Relaxed crystal structures

Li3(CN2)(OCN) (P3m1), relaxed in r2SCAN:
{"group": "P3m1", "cell": {"a": 3.452, "c": 9.921}, "sites": [["N", "1a", 0, 0, 0], ["C", "1a", 0, 0, 0.1224], ["N", "1a", 0, 0, 0.2479], ["Li", "1b", "1/3", "2/3", 0.2761], ["Li", "1a", 0, 0, 0.4411], ["N", "1b", "1/3", "2/3", 0.504], ["C", "1b", "1/3", "2/3", 0.6254], ["O", "1b", "1/3", "2/3", 0.7451], ["Li", "1c", "2/3", "1/3", 0.9322]]}

Mg3O(CN2)2 (P-3m1), relaxed in r2SCAN:
{"group": "P-3m1", "cell": {"a": 3.177, "c": 23.727}, "sites": [["Mg", "1a", 0, 0, 0], ["O", "2d", "1/3", "2/3", 0.05], ["Mg", "2d", "2/3", "1/3", 0.1004], ["N", "2c", 0, 0, 0.1485], ["C", "2c", 0, 0, 0.2], ["N", "2c", 0, 0, 0.2514], ["Mg", "2d", "1/3", "2/3", 0.3], ["N", "2d", "2/3", "1/3", 0.3485], ["C", "2d", "2/3", "1/3", 0.4], ["N", "2d", "2/3", "1/3", 0.4515], ["Mg", "1b", 0, 0, 0.5]]}

Mg3O(CN2)2 (R3m), relaxed in r2SCAN:
{"group": "R3m", "cell": {"a": 3.263, "c": 36.538}, "sites": [["O", "3a", 0, 0, 0], ["Mg", "3a", 0, 0, 0.3584], ["N", "3a", 0, 0, 0.7274], ["C", "3a", 0, 0, 0.7603], ["N", "3a", 0, 0, 0.7945], ["Mg", "3a", 0, 0, 0.1543], ["N", "3a", 0, 0, 0.5236], ["C", "3a", 0, 0, 0.5565], ["N", "3a", 0, 0, 0.5907], ["Mg", "3a", 0, 0, 0.9495]]}
